Relaxed structures from a DFT study of Mo(N(CH3)2)4 adsorbed on Si-terminated tetragonal MoSi2(112) precovered with 6.1 Cl per nm²

They can include metastable forms and reference structures, such as a clean host or a free molecule. Learned potentials proposed many of the starting structures, and made any amorphous part.

A slab (C8Cl10H24Mo33N4Si80, net moment 0.9 μB), relaxed in rev-vdW-DF2 with the first 64 atoms held:
159
Lattice="12.8556 0 0 -0.0108 12.8556 0 0 0 30" pbc="T T F"
Si 0.033 0.033 6
Si 6.461 0.033 6
Si 3.244 3.247 6
Si 9.672 3.247 6
Si 0.028 6.461 6
Si 6.456 6.461 6
Si 3.239 9.675 6
Si 9.667 9.675 6
Si 4.03 0.817 6.673
Si 10.458 0.817 6.673
Si 0.814 4.031 6.673
Si 7.242 4.031 6.673
Si 4.025 7.245 6.673
Si 10.453 7.245 6.673
Si 0.808 10.459 6.673
Si 7.236 10.459 6.673
Mo 1.63 1.631 7.321
Mo 8.058 1.631 7.321
Mo 4.841 4.845 7.321
Mo 11.269 4.845 7.321
Mo 1.624 8.059 7.321
Mo 8.052 8.059 7.321
Mo 4.836 11.273 7.321
Mo 11.263 11.273 7.321
Si 5.657 2.445 7.968
Si 12.085 2.445 7.968
Si 2.44 5.659 7.968
Si 8.868 5.659 7.968
Si 5.652 8.873 7.968
Si 12.079 8.873 7.968
Si 2.435 12.087 7.968
Si 8.863 12.087 7.968
Si 0.015 0.015 8.641
Si 6.443 0.015 8.641
Si 3.226 3.229 8.641
Si 9.654 3.229 8.641
Si 0.01 6.443 8.641
Si 6.438 6.443 8.641
Si 3.221 9.657 8.641
Si 9.649 9.657 8.641
Mo 4.042 0.829 9.289
Mo 10.47 0.829 9.289
Mo 0.826 4.043 9.289
Mo 7.253 4.043 9.289
Mo 4.037 7.257 9.289
Mo 10.465 7.257 9.289
Mo 0.82 10.471 9.289
Mo 7.248 10.471 9.289
Si 1.642 1.643 9.937
Si 8.069 1.643 9.937
Si 4.853 4.857 9.937
Si 11.281 4.857 9.937
Si 1.636 8.071 9.937
Si 8.064 8.071 9.937
Si 4.847 11.285 9.937
Si 11.275 11.285 9.937
Si 5.639 2.427 10.609
Si 12.066 2.427 10.609
Si 2.422 5.641 10.609
Si 8.85 5.641 10.609
Si 5.633 8.855 10.609
Si 12.061 8.855 10.609
Si 2.417 12.069 10.609
Si 8.845 12.069 10.609
Mo 0.025 0.03 11.23
Mo 9.665 3.231 11.239
Mo 0.01 6.45 11.248
Mo 6.461 0.012 11.252
Mo 3.231 3.226 11.264
Mo 6.441 6.432 11.262
Mo 3.216 9.67 11.268
Mo 9.652 9.672 11.273
Si 4.009 7.235 11.846
Si 4.043 0.821 11.872
Si 10.415 0.873 11.86
Si 0.826 4.026 11.859
Si 7.241 4.016 11.862
Si 10.455 7.227 11.865
Si 7.228 10.468 11.86
Si 0.825 10.492 12.044
Si 1.624 1.621 12.589
Si 11.314 11.154 12.601
Si 11.276 4.84 12.717
Si 1.593 8.047 12.671
Si 8.049 8.028 12.728
Si 8.092 1.645 12.755
Si 4.856 4.819 12.755
Si 4.838 11.26 12.755
Mo 5.65 2.416 13.135
Mo 12.091 2.43 13.146
Mo 2.424 5.635 13.129
Mo 8.848 5.612 13.134
Mo 5.639 8.83 13.118
Mo 12.005 8.775 13.182
Mo 8.795 12.041 13.215
Mo 2.425 12.108 13.2
Si 6.469 0.026 13.799
Si 3.262 3.248 13.843
Si 0.051 6.452 13.809
Si 3.33 9.51 13.804
Si 9.631 9.614 13.83
Si 9.793 3.232 13.868
Si 6.522 6.415 13.861
Si 11.167 0.185 14.017
Si 4.168 7.019 14.409
Si 7.236 10.269 14.444
Si 0.592 0.484 14.476
Si 4.141 0.66 14.486
Si 7.456 3.716 14.453
Si 0.672 4.111 14.45
Si 10.398 7.107 14.464
Si 1.812 10.733 15.11
Cl 12.801 9.659 15.467
Cl 9.642 12.765 15.602
Cl 4.386 0.652 16.59
Cl 0.676 0.837 16.562
Cl 7.655 3.538 16.578
H 3.384 3.888 16.552
Cl 0.595 4.319 16.571
H 4.914 4.806 16.598
Cl 10.543 7.168 16.586
Cl 3.867 7.372 16.553
Cl 7.166 10.517 16.554
H 6.511 6.078 16.907
H 6.822 7.846 16.865
C 4.295 4.087 17.146
Cl 2.472 10.706 17.084
H 4.856 3.147 17.254
C 6.891 6.931 17.48
H 7.956 6.738 17.696
H 1.564 6.398 18.213
H 1.454 8.178 18.208
N 3.907 4.608 18.446
H 2.216 3.359 18.595
N 6.159 7.088 18.73
C 1.614 7.29 18.847
H 6.633 9.12 19.111
C 3.077 3.674 19.208
Mo 4.48 6.262 19.207
H 3.659 2.774 19.473
N 2.894 7.367 19.546
H 0.791 7.25 19.586
C 6.732 8.127 19.583
H 7.808 7.931 19.738
H 2.907 9.47 19.796
H 2.698 4.141 20.128
H 6.841 5.021 20.411
C 2.996 8.545 20.393
H 6.237 8.146 20.564
H 3.957 8.569 20.927
N 4.945 5.731 21.017
H 2.185 8.554 21.148
C 6.163 4.968 21.273
H 5.933 3.904 21.467
H 3.147 6.318 21.952
H 6.688 5.365 22.161
C 4.058 5.749 22.17
H 3.764 4.721 22.46
H 4.565 6.202 23.043

A slab (C8Cl10H24Mo33N4Si80, net moment 0.8 μB), relaxed in rev-vdW-DF2 with the first 64 atoms held:
159
Lattice="12.8556 0 0 -0.0108 12.8556 0 0 0 30" pbc="T T F"
Si 0.033 0.033 6
Si 6.461 0.033 6
Si 3.244 3.247 6
Si 9.672 3.247 6
Si 0.028 6.461 6
Si 6.456 6.461 6
Si 3.239 9.675 6
Si 9.667 9.675 6
Si 4.03 0.817 6.673
Si 10.458 0.817 6.673
Si 0.814 4.031 6.673
Si 7.242 4.031 6.673
Si 4.025 7.245 6.673
Si 10.453 7.245 6.673
Si 0.808 10.459 6.673
Si 7.236 10.459 6.673
Mo 1.63 1.631 7.321
Mo 8.058 1.631 7.321
Mo 4.841 4.845 7.321
Mo 11.269 4.845 7.321
Mo 1.624 8.059 7.321
Mo 8.052 8.059 7.321
Mo 4.836 11.273 7.321
Mo 11.263 11.273 7.321
Si 5.657 2.445 7.968
Si 12.085 2.445 7.968
Si 2.44 5.659 7.968
Si 8.868 5.659 7.968
Si 5.652 8.873 7.968
Si 12.079 8.873 7.968
Si 2.435 12.087 7.968
Si 8.863 12.087 7.968
Si 0.015 0.015 8.641
Si 6.443 0.015 8.641
Si 3.226 3.229 8.641
Si 9.654 3.229 8.641
Si 0.01 6.443 8.641
Si 6.438 6.443 8.641
Si 3.221 9.657 8.641
Si 9.649 9.657 8.641
Mo 4.042 0.829 9.289
Mo 10.47 0.829 9.289
Mo 0.826 4.043 9.289
Mo 7.253 4.043 9.289
Mo 4.037 7.257 9.289
Mo 10.465 7.257 9.289
Mo 0.82 10.471 9.289
Mo 7.248 10.471 9.289
Si 1.642 1.643 9.937
Si 8.069 1.643 9.937
Si 4.853 4.857 9.937
Si 11.281 4.857 9.937
Si 1.636 8.071 9.937
Si 8.064 8.071 9.937
Si 4.847 11.285 9.937
Si 11.275 11.285 9.937
Si 5.639 2.427 10.609
Si 12.066 2.427 10.609
Si 2.422 5.641 10.609
Si 8.85 5.641 10.609
Si 5.633 8.855 10.609
Si 12.061 8.855 10.609
Si 2.417 12.069 10.609
Si 8.845 12.069 10.609
Mo 6.437 6.442 11.248
Mo 0.025 0.018 11.261
Mo 6.445 0.02 11.261
Mo 3.231 3.236 11.252
Mo 9.67 3.222 11.29
Mo 0.009 6.447 11.258
Mo 3.213 9.67 11.278
Mo 9.658 9.661 11.262
Si 0.802 4.024 11.848
Si 4.009 7.249 11.849
Si 4.037 0.827 11.862
Si 7.233 4.016 11.856
Si 10.46 7.232 11.859
Si 7.212 10.463 11.856
Si 10.464 0.818 11.955
Si 0.83 10.455 12.005
Si 11.299 11.189 12.578
Si 1.655 1.669 12.728
Si 4.84 4.848 12.67
Si 11.269 4.851 12.736
Si 1.598 8.044 12.694
Si 8.036 8.069 12.713
Si 4.835 11.263 12.747
Si 8.047 1.589 12.757
Mo 5.625 2.434 13.132
Mo 2.438 5.633 13.136
Mo 8.824 5.667 13.114
Mo 5.625 8.838 13.126
Mo 8.826 12.017 13.148
Mo 12.121 2.434 13.154
Mo 12.005 8.782 13.181
Mo 2.412 12.11 13.178
Si 0.064 0.072 13.823
Si 3.305 3.256 13.839
Si 9.367 3.373 13.816
Si 0.068 6.415 13.826
Si 6.482 6.474 13.827
Si 9.629 9.647 13.822
Si 6.483 0.023 13.853
Si 3.292 9.532 13.85
Si 0.953 3.882 14.406
Si 4.065 0.739 14.469
Si 7.024 4.113 14.491
Si 4.122 7.053 14.456
Si 10.324 7.192 14.453
Si 7.227 10.318 14.462
Si 10.702 12.544 14.65
Si 1.728 10.873 15.116
Cl 10.71 2.662 15.365
Cl 12.839 9.588 15.438
Cl 0.899 3.871 16.538
Cl 4.19 0.925 16.576
Cl 7.181 4.127 16.611
Cl 4.187 7.106 16.593
Cl 10.37 7.189 16.575
Cl 7.246 10.318 16.571
Cl 10.892 12.277 16.733
Cl 2.203 11.026 17.138
H 1.514 7.629 17.193
H 4.303 4.263 17.493
H 0.372 6.343 17.666
C 0.839 7.28 17.992
H 3.009 3.225 18.145
H 0.047 8.037 18.133
C 3.929 3.762 18.401
H 11.618 4.102 18.616
H 4.691 3.029 18.719
H 0.412 2.183 18.93
H 3.007 8.62 18.891
H 5.363 5.945 18.987
N 1.571 7.096 19.245
N 3.695 4.724 19.476
H 11.91 5.609 19.522
C 12.014 4.516 19.56
N 0.559 4.134 19.727
C 2.28 8.307 19.659
H 1.559 9.133 19.795
C 0.745 2.691 19.853
C 4.914 5.437 19.858
H 1.806 2.448 20.011
Mo 1.977 5.392 20.037
H 5.657 4.721 20.255
H 11.401 4.131 20.395
H 4.703 6.185 20.636
H 2.809 8.142 20.609
H 0.161 2.291 20.701
N 2.15 5.731 21.945
H 0.667 7.234 21.966
H 3.601 4.232 22.265
C 1.218 6.59 22.665
C 2.906 4.861 22.838
H 0.485 5.998 23.247
H 2.241 4.202 23.427
H 1.765 7.237 23.376
H 3.494 5.466 23.553

A slab (C8Cl10H24Mo33N4Si80), relaxed in rev-vdW-DF2 with the first 64 atoms held:
159
Lattice="12.8556 0 0 -0.0108 12.8556 0 0 0 30" pbc="T T F"
Si 0.033 0.033 6
Si 6.461 0.033 6
Si 3.244 3.247 6
Si 9.672 3.247 6
Si 0.028 6.461 6
Si 6.456 6.461 6
Si 3.239 9.675 6
Si 9.667 9.675 6
Si 4.03 0.817 6.673
Si 10.458 0.817 6.673
Si 0.814 4.031 6.673
Si 7.242 4.031 6.673
Si 4.025 7.245 6.673
Si 10.453 7.245 6.673
Si 0.808 10.459 6.673
Si 7.236 10.459 6.673
Mo 1.63 1.631 7.321
Mo 8.058 1.631 7.321
Mo 4.841 4.845 7.321
Mo 11.269 4.845 7.321
Mo 1.624 8.059 7.321
Mo 8.052 8.059 7.321
Mo 4.836 11.273 7.321
Mo 11.263 11.273 7.321
Si 5.657 2.445 7.968
Si 12.085 2.445 7.968
Si 2.44 5.659 7.968
Si 8.868 5.659 7.968
Si 5.652 8.873 7.968
Si 12.079 8.873 7.968
Si 2.435 12.087 7.968
Si 8.863 12.087 7.968
Si 0.015 0.015 8.641
Si 6.443 0.015 8.641
Si 3.226 3.229 8.641
Si 9.654 3.229 8.641
Si 0.01 6.443 8.641
Si 6.438 6.443 8.641
Si 3.221 9.657 8.641
Si 9.649 9.657 8.641
Mo 4.042 0.829 9.289
Mo 10.47 0.829 9.289
Mo 0.826 4.043 9.289
Mo 7.253 4.043 9.289
Mo 4.037 7.257 9.289
Mo 10.465 7.257 9.289
Mo 0.82 10.471 9.289
Mo 7.248 10.471 9.289
Si 1.642 1.643 9.937
Si 8.069 1.643 9.937
Si 4.853 4.857 9.937
Si 11.281 4.857 9.937
Si 1.636 8.071 9.937
Si 8.064 8.071 9.937
Si 4.847 11.285 9.937
Si 11.275 11.285 9.937
Si 5.639 2.427 10.609
Si 12.066 2.427 10.609
Si 2.422 5.641 10.609
Si 8.85 5.641 10.609
Si 5.633 8.855 10.609
Si 12.061 8.855 10.609
Si 2.417 12.069 10.609
Si 8.845 12.069 10.609
Mo 0.028 0.025 11.245
Mo 9.659 3.229 11.249
Mo 6.443 6.45 11.229
Mo 6.445 0.025 11.271
Mo 3.244 3.25 11.283
Mo 0.037 6.437 11.254
Mo 3.231 9.668 11.262
Mo 9.648 9.665 11.269
Si 3.989 7.281 11.847
Si 10.467 0.812 11.864
Si 3.961 0.882 11.858
Si 0.824 4.01 11.855
Si 7.25 4.059 11.887
Si 10.45 7.243 11.857
Si 0.811 10.454 12.021
Si 7.277 10.487 12.027
Si 4.866 11.082 12.508
Si 8.067 1.626 12.622
Si 4.918 4.729 12.612
Si 8.005 8.016 12.614
Si 11.262 4.827 12.671
Si 1.61 8.076 12.746
Si 11.262 11.246 12.687
Si 1.622 1.595 12.804
Mo 12.052 2.43 13.119
Mo 8.878 5.62 13.139
Mo 12.002 8.786 13.139
Mo 5.718 2.404 13.209
Mo 2.396 5.626 13.203
Mo 5.627 8.784 13.169
Mo 2.394 12.06 13.177
Mo 8.864 12.114 13.198
Si 0.061 0.003 13.813
Si 9.762 3.204 13.834
Si 2.949 3.3 13.839
Si 0.027 6.439 13.779
Si 9.677 9.49 13.785
Si 3.284 9.435 13.869
Si 4.686 0.064 13.961
Si 4.711 6.606 14.053
Si 6.946 0.377 14.438
Si 7.015 6.688 14.441
Si 10.607 0.644 14.477
Si 7.512 3.779 14.458
Si 0.526 4.093 14.473
Si 10.55 6.959 14.474
H 12.416 9.964 14.832
Si 8.238 10.753 15.106
Cl 6.225 9.934 15.34
Cl 4.39 2.813 15.423
Si 2.311 10.964 15.416
Cl 3.269 6.223 15.667
H 1.083 7.991 15.881
C 12.465 10.185 15.949
H 12.094 11.216 16.027
H 2.029 1.57 16.353
N 0.99 10.052 16.369
Cl 7.152 7.13 16.51
H 11.785 9.491 16.456
Cl 6.934 0.568 16.578
Cl 10.728 0.823 16.605
Cl 7.5 3.833 16.559
Cl 0.574 4.278 16.592
Cl 10.705 7.037 16.59
C 1.287 8.656 16.741
H 0.728 0.48 16.885
H 2.353 8.547 16.992
Cl 8.869 10.601 17.091
C 1.587 1.077 17.236
H 0.659 8.332 17.587
H 5.218 11.488 17.609
N 2.571 0.235 17.902
H 1.204 1.849 17.922
Mo 2.246 11.205 17.875
H 4.152 1.624 17.991
H 5.669 9.809 18.021
H 12.076 9.734 18.363
C 5.157 10.716 18.385
C 3.563 0.981 18.667
N 3.769 10.421 18.732
H 11.585 11.408 18.735
C 12.222 10.564 19.058
H 4.25 0.303 19.185
N 0.771 10.941 19.163
H 4.063 8.395 19.26
H 5.695 11.078 19.283
H 3.064 1.63 19.41
C 3.666 9.328 19.697
H 2.621 9.167 19.99
H 11.856 10.231 20.045
C 1.023 11.632 20.429
H 2.083 11.905 20.533
H 0.419 12.555 20.509
H 4.265 9.561 20.595
H 0.757 10.977 21.28

A slab (C8Cl10H24Mo33N4Si80, net moment 0.9 μB), relaxed in rev-vdW-DF2 with the first 64 atoms held:
159
Lattice="12.8556 0 0 -0.0108 12.8556 0 0 0 30" pbc="T T F"
Si 0.033 0.033 6
Si 6.461 0.033 6
Si 3.244 3.247 6
Si 9.672 3.247 6
Si 0.028 6.461 6
Si 6.456 6.461 6
Si 3.239 9.675 6
Si 9.667 9.675 6
Si 4.03 0.817 6.673
Si 10.458 0.817 6.673
Si 0.814 4.031 6.673
Si 7.242 4.031 6.673
Si 4.025 7.245 6.673
Si 10.453 7.245 6.673
Si 0.808 10.459 6.673
Si 7.236 10.459 6.673
Mo 1.63 1.631 7.321
Mo 8.058 1.631 7.321
Mo 4.841 4.845 7.321
Mo 11.269 4.845 7.321
Mo 1.624 8.059 7.321
Mo 8.052 8.059 7.321
Mo 4.836 11.273 7.321
Mo 11.263 11.273 7.321
Si 5.657 2.445 7.968
Si 12.085 2.445 7.968
Si 2.44 5.659 7.968
Si 8.868 5.659 7.968
Si 5.652 8.873 7.968
Si 12.079 8.873 7.968
Si 2.435 12.087 7.968
Si 8.863 12.087 7.968
Si 0.015 0.015 8.641
Si 6.443 0.015 8.641
Si 3.226 3.229 8.641
Si 9.654 3.229 8.641
Si 0.01 6.443 8.641
Si 6.438 6.443 8.641
Si 3.221 9.657 8.641
Si 9.649 9.657 8.641
Mo 4.042 0.829 9.289
Mo 10.47 0.829 9.289
Mo 0.826 4.043 9.289
Mo 7.253 4.043 9.289
Mo 4.037 7.257 9.289
Mo 10.465 7.257 9.289
Mo 0.82 10.471 9.289
Mo 7.248 10.471 9.289
Si 1.642 1.643 9.937
Si 8.069 1.643 9.937
Si 4.853 4.857 9.937
Si 11.281 4.857 9.937
Si 1.636 8.071 9.937
Si 8.064 8.071 9.937
Si 4.847 11.285 9.937
Si 11.275 11.285 9.937
Si 5.639 2.427 10.609
Si 12.066 2.427 10.609
Si 2.422 5.641 10.609
Si 8.85 5.641 10.609
Si 5.633 8.855 10.609
Si 12.061 8.855 10.609
Si 2.417 12.069 10.609
Si 8.845 12.069 10.609
Mo 0.025 0.03 11.23
Mo 9.665 3.231 11.239
Mo 0.01 6.45 11.248
Mo 6.461 0.012 11.253
Mo 3.231 3.226 11.264
Mo 6.441 6.432 11.263
Mo 3.216 9.67 11.268
Mo 9.652 9.672 11.273
Si 4.009 7.235 11.846
Si 4.043 0.821 11.871
Si 10.415 0.873 11.859
Si 0.826 4.026 11.859
Si 7.241 4.016 11.862
Si 10.456 7.226 11.864
Si 7.228 10.468 11.859
Si 0.826 10.492 12.044
Si 1.624 1.621 12.588
Si 11.314 11.154 12.601
Si 11.275 4.84 12.718
Si 1.593 8.047 12.671
Si 8.048 8.028 12.727
Si 8.091 1.645 12.755
Si 4.857 4.82 12.756
Si 4.838 11.26 12.754
Mo 5.65 2.416 13.135
Mo 12.09 2.43 13.145
Mo 2.424 5.635 13.129
Mo 8.848 5.612 13.134
Mo 5.639 8.829 13.118
Mo 12.005 8.776 13.182
Mo 8.795 12.04 13.215
Mo 2.425 12.108 13.199
Si 6.469 0.026 13.799
Si 3.263 3.25 13.844
Si 0.05 6.454 13.809
Si 3.33 9.51 13.804
Si 9.631 9.614 13.829
Si 9.791 3.232 13.868
Si 6.523 6.415 13.864
Si 11.167 0.185 14.017
Si 0.664 4.115 14.448
Si 4.169 7.017 14.409
Si 7.235 10.268 14.444
Si 0.593 0.485 14.475
Si 4.14 0.662 14.485
Si 7.453 3.719 14.453
Si 10.388 7.116 14.464
Si 1.811 10.734 15.109
Cl 12.8 9.66 15.467
Cl 9.641 12.766 15.601
Cl 3.862 7.367 16.55
Cl 4.387 0.656 16.589
Cl 0.677 0.838 16.562
Cl 7.642 3.543 16.576
H 3.377 3.846 16.594
Cl 0.581 4.318 16.568
H 4.892 4.788 16.65
Cl 10.522 7.177 16.586
Cl 7.17 10.507 16.554
H 6.808 7.831 16.914
H 6.495 6.064 16.97
Cl 2.475 10.708 17.081
C 4.273 4.072 17.201
H 4.845 3.143 17.34
C 6.863 6.923 17.54
H 7.924 6.733 17.78
H 1.528 6.411 18.172
H 1.42 8.191 18.156
N 3.853 4.616 18.482
H 2.16 3.368 18.612
N 6.106 7.094 18.774
C 1.564 7.306 18.803
H 6.57 9.133 19.125
C 3.004 3.697 19.241
Mo 4.419 6.276 19.236
H 3.58 2.803 19.539
H 0.726 7.271 19.524
N 2.829 7.385 19.529
C 6.657 8.151 19.62
H 7.729 7.959 19.807
H 2.84 9.491 19.765
H 2.602 4.182 20.141
C 2.913 8.57 20.371
H 6.759 5.043 20.498
H 6.137 8.19 20.587
H 3.861 8.596 20.928
N 4.853 5.763 21.059
H 2.084 8.584 21.105
C 6.062 4.997 21.345
H 5.825 3.934 21.54
H 3.04 6.364 21.957
H 6.569 5.398 22.242
C 3.945 5.793 22.196
H 3.641 4.769 22.489
H 4.438 6.252 23.073

A slab (C8Cl10H24Mo33N4Si80, net moment 1 μB), relaxed in rev-vdW-DF2 with the first 64 atoms held:
159
Lattice="12.8556 0 0 -0.0108 12.8556 0 0 0 30" pbc="T T F"
Si 0.033 0.033 6
Si 6.461 0.033 6
Si 3.244 3.247 6
Si 9.672 3.247 6
Si 0.028 6.461 6
Si 6.456 6.461 6
Si 3.239 9.675 6
Si 9.667 9.675 6
Si 4.03 0.817 6.673
Si 10.458 0.817 6.673
Si 0.814 4.031 6.673
Si 7.242 4.031 6.673
Si 4.025 7.245 6.673
Si 10.453 7.245 6.673
Si 0.808 10.459 6.673
Si 7.236 10.459 6.673
Mo 1.63 1.631 7.321
Mo 8.058 1.631 7.321
Mo 4.841 4.845 7.321
Mo 11.269 4.845 7.321
Mo 1.624 8.059 7.321
Mo 8.052 8.059 7.321
Mo 4.836 11.273 7.321
Mo 11.263 11.273 7.321
Si 5.657 2.445 7.968
Si 12.085 2.445 7.968
Si 2.44 5.659 7.968
Si 8.868 5.659 7.968
Si 5.652 8.873 7.968
Si 12.079 8.873 7.968
Si 2.435 12.087 7.968
Si 8.863 12.087 7.968
Si 0.015 0.015 8.641
Si 6.443 0.015 8.641
Si 3.226 3.229 8.641
Si 9.654 3.229 8.641
Si 0.01 6.443 8.641
Si 6.438 6.443 8.641
Si 3.221 9.657 8.641
Si 9.649 9.657 8.641
Mo 4.042 0.829 9.289
Mo 10.47 0.829 9.289
Mo 0.826 4.043 9.289
Mo 7.253 4.043 9.289
Mo 4.037 7.257 9.289
Mo 10.465 7.257 9.289
Mo 0.82 10.471 9.289
Mo 7.248 10.471 9.289
Si 1.642 1.643 9.937
Si 8.069 1.643 9.937
Si 4.853 4.857 9.937
Si 11.281 4.857 9.937
Si 1.636 8.071 9.937
Si 8.064 8.071 9.937
Si 4.847 11.285 9.937
Si 11.275 11.285 9.937
Si 5.639 2.427 10.609
Si 12.066 2.427 10.609
Si 2.422 5.641 10.609
Si 8.85 5.641 10.609
Si 5.633 8.855 10.609
Si 12.061 8.855 10.609
Si 2.417 12.069 10.609
Si 8.845 12.069 10.609
Mo 3.231 3.235 11.249
Mo 6.439 6.443 11.247
Mo 0.025 0.017 11.262
Mo 6.445 0.019 11.265
Mo 9.669 3.224 11.294
Mo 0.009 6.446 11.256
Mo 3.215 9.67 11.274
Mo 9.66 9.661 11.266
Si 7.235 4.014 11.844
Si 4.009 7.248 11.849
Si 4.034 0.822 11.857
Si 0.804 4.023 11.856
Si 10.461 7.234 11.859
Si 7.211 10.464 11.857
Si 10.466 0.82 11.959
Si 0.831 10.455 12.005
Si 11.302 11.186 12.575
Si 1.654 1.67 12.727
Si 11.268 4.849 12.734
Si 4.838 4.851 12.668
Si 1.601 8.043 12.688
Si 8.038 8.069 12.708
Si 4.835 11.264 12.748
Si 8.046 1.585 12.761
Mo 5.62 2.432 13.125
Mo 2.439 5.634 13.133
Mo 8.821 5.668 13.123
Mo 5.625 8.839 13.126
Mo 12.126 2.438 13.159
Mo 12.012 8.78 13.182
Mo 8.826 12.017 13.152
Mo 2.409 12.107 13.181
Si 0.065 0.074 13.826
Si 3.297 3.262 13.832
Si 9.35 3.371 13.825
Si 0.071 6.406 13.823
Si 6.47 6.494 13.825
Si 3.294 9.539 13.836
Si 9.637 9.639 13.829
Si 6.475 0.022 13.859
Si 0.951 3.893 14.444
Si 6.979 4.144 14.424
Si 10.37 7.16 14.448
Si 4.032 0.774 14.455
Si 4.085 7.084 14.467
Si 7.246 10.298 14.46
Si 10.71 12.508 14.649
Si 1.743 10.86 15.129
Cl 10.722 2.667 15.366
Cl 0.024 9.548 15.45
Cl 4.102 1.018 16.573
Cl 0.947 3.896 16.572
Cl 6.969 4.224 16.591
Cl 4.064 7.164 16.592
Cl 10.507 7.164 16.574
Cl 7.269 10.293 16.586
H 8.332 1.504 16.721
Cl 10.927 12.19 16.729
Cl 2.275 10.976 17.132
H 6.73 1.375 17.497
C 7.808 1.265 17.666
H 7.984 6.785 17.791
H 8.032 0.212 17.911
H 3.84 3.588 18.019
H 10.294 2.268 18.16
H 6.357 6.356 18.377
H 4.769 5.025 18.49
C 7.391 6.543 18.689
N 8.259 2.131 18.753
C 4.353 4.082 18.862
C 9.684 1.987 19.035
H 10.002 5.789 19.007
H 4.279 1.435 19.189
H 9.921 0.936 19.281
N 5.399 3.215 19.384
N 7.952 5.398 19.402
H 7.402 7.424 19.356
Mo 7.267 3.594 19.563
H 3.604 4.304 19.645
C 4.898 1.958 19.936
H 9.983 2.618 19.886
C 9.318 5.66 19.862
H 5.728 1.29 20.213
H 9.685 4.838 20.492
H 9.338 6.59 20.459
H 4.281 2.146 20.834
H 8.284 1.332 21.304
N 7.606 3.325 21.46
H 6.995 5.278 21.974
C 7.954 2.047 22.066
C 7.175 4.305 22.45
H 7.091 1.609 22.604
H 8.768 2.182 22.803
H 6.244 3.986 22.956
H 7.951 4.433 23.228
